Relaxed crystal structures

Cr5Po2Te6 (P-3m1), relaxed in r2SCAN:
{"group": "P-3m1", "cell": {"a": 7.91, "c": 6.329}, "sites": [["Cr", "1a", 0, 0, 0], ["Cr", "1b", 0, 0, 0.5], ["Cr", "3e", 0.5, 0, 0], ["Te", "6i", 0.1666, 0.8334, 0.2424], ["Po", "2d", "1/3", "2/3", 0.7417]]}

Cr5Te8 (P-3m1), relaxed in r2SCAN:
{"group": "P-3m1", "cell": {"a": 7.887, "c": 6.268}, "sites": [["Cr", "1a", 0, 0, 0], ["Cr", "1b", 0, 0, 0.5], ["Cr", "3e", 0.5, 0, 0], ["Te", "6i", 0.1669, 0.8331, 0.2455], ["Te", "2d", "1/3", "2/3", 0.763]]}

Cr2PoTe2 (C2/c), relaxed in r2SCAN:
{"group": "C2/c", "cell": {"a": 7.007, "b": 12, "c": 12.65, "beta": 88.14}, "sites": [["Cr", "4a", 0, 0, 0], ["Cr", "4e", 0, 0.6674, 0.25], ["Cr", "8f", 0.0054, 0.6636, -0.0067], ["Te", "8f", 0.154, 0.1688, 0.618], ["Te", "8f", 0.664, 0.9976, 0.6198], ["Po", "8f", 0.1625, 0.8336, 0.6268]]}

Cr3PoTe3 (Cm), relaxed in r2SCAN:
{"group": "Im", "cell": {"a": 7.052, "b": 4.017, "c": 12.659, "beta": 92.08}, "sites": [["Cr", "2a", 0, 0, 0], ["Cr", "2a", 0.9751, 0, 0.2599], ["Cr", "2a", 0.0037, 0, 0.7449], ["Te", "2a", 0.3332, 0, 0.3699], ["Te", "2a", 0.6499, 0, 0.6352], ["Te", "2a", 0.3219, 0, 0.8751], ["Po", "2a", 0.6524, 0, 0.1176]]}

Cr2PoTe2 (P-1), relaxed in r2SCAN:
{"group": "P-1", "cell": {"a": 7.014, "b": 6.947, "c": 7.405, "alpha": 89.46, "beta": 63.45, "gamma": 120.19}, "sites": [["Cr", "1a", 0, 0, 0], ["Cr", "1g", 0, 0.5, 0.5], ["Cr", "2i", 0.3398, 0.6768, 0.9856], ["Te", "2i", 0.1742, 0.9151, 0.2383], ["Te", "2i", 0.8575, 0.2587, 0.2369], ["Po", "2i", 0.5019, 0.5837, 0.2537]]}

ScCr6IrTe12 (P-31m), relaxed in r2SCAN:
{"group": "P-31m", "cell": {"a": 6.902, "c": 12.433}, "sites": [["Sc", "1a", 0, 0, 0], ["Ir", "1b", 0, 0, 0.5], ["Cr", "2e", 0, 0, 0.2544], ["Cr", "2c", "1/3", "2/3", 0], ["Cr", "2d", "1/3", "2/3", 0.5], ["Te", "6k", 0.349, 0, 0.131], ["Te", "6k", 0.6696, 0, 0.3827]]}

FeCr3TiTe6 (R3), relaxed in r2SCAN:
{"group": "R3", "cell": {"a": 6.932, "c": 19.106}, "sites": [["Cr", "3a", 0, 0, 0.9966], ["Fe", "3a", 0, 0, 0.1668], ["Cr", "3a", 0, 0, 0.3313], ["Ti", "3a", 0, 0, 0.4994], ["Cr", "3a", 0, 0, 0.6707], ["Te", "9b", 0.3304, 0.0004, 0.0811], ["Te", "9b", 0.6685, 0.0033, 0.9181]]}

MnCr6VTe12 (P312), relaxed in r2SCAN:
{"group": "P312", "cell": {"a": 6.924, "c": 12.477}, "sites": [["V", "1c", "1/3", "2/3", 0], ["Mn", "1f", "2/3", "1/3", 0.5], ["Cr", "2g", 0, 0, 0.2446], ["Cr", "2h", "1/3", "2/3", 0.2519], ["Cr", "2i", "2/3", "1/3", 0.2401], ["Te", "6l", 0.9952, 0.3289, 0.3658], ["Te", "6l", 0.0052, 0.6687, 0.1257]]}

MnCr2VTe6 (R-3), relaxed in SCAN:
{"group": "R-3", "cell": {"a": 6.948, "c": 18.363}, "sites": [["Mn", "3a", 0, 0, 0], ["V", "3b", 0, 0, 0.5], ["Cr", "6c", 0, 0, 0.3293], ["Te", "18f", 0.3338, -0.0062, 0.0816]]}

MnCr2VTe6 (R-3), relaxed in r2SCAN:
{"group": "R-3", "cell": {"a": 6.989, "c": 18.448}, "sites": [["Mn", "3a", 0, 0, 0], ["V", "3b", 0, 0, 0.5], ["Cr", "6c", 0, 0, 0.329], ["Te", "18f", 0.334, -0.0072, 0.0814]]}

MnCr2VTe6 (R-3), relaxed in r2SCAN:
{"group": "R-3", "cell": {"a": 6.9, "c": 18.971}, "sites": [["V", "3a", 0, 0, 0], ["Mn", "3b", 0, 0, 0.5], ["Cr", "6c", 0, 0, 0.3299], ["Te", "18f", 0.3314, -0.0027, 0.0804]]}

MnCr2VTe6 (I41/amd), relaxed in r2SCAN:
{"group": "I4_1/amd", "origin": 2, "cell": {"a": 8.099, "c": 33.907}, "sites": [["V", "8c", 0, 0, 0], ["Cr", "16h", 0, 0.991, 0.3325], ["Mn", "8e", 0, 0.25, 0.2069], ["Te", "16h", 0, 0.9817, 0.2516], ["Te", "16h", 0, 0.0142, 0.0813], ["Te", "16h", 0, 0.0217, 0.4136]]}

MnCr2VTe6 (P-31c), relaxed in r2SCAN:
{"group": "P-31c", "cell": {"a": 6.989, "c": 12.287}, "sites": [["Mn", "2b", 0, 0, 0], ["V", "2c", "1/3", "2/3", 0.25], ["Cr", "4f", "1/3", "2/3", -0.0073], ["Te", "12i", -0.008, 0.333, 0.6219]]}

MnCr2VTe6 (P-31m), relaxed in r2SCAN:
{"group": "P-31m", "cell": {"a": 6.9, "c": 6.13}, "sites": [["Mn", "1a", 0, 0, 0], ["Cr", "2c", "1/3", "2/3", 0], ["V", "1b", 0, 0, 0.5], ["Te", "6k", 0.3401, 0, 0.2504]]}
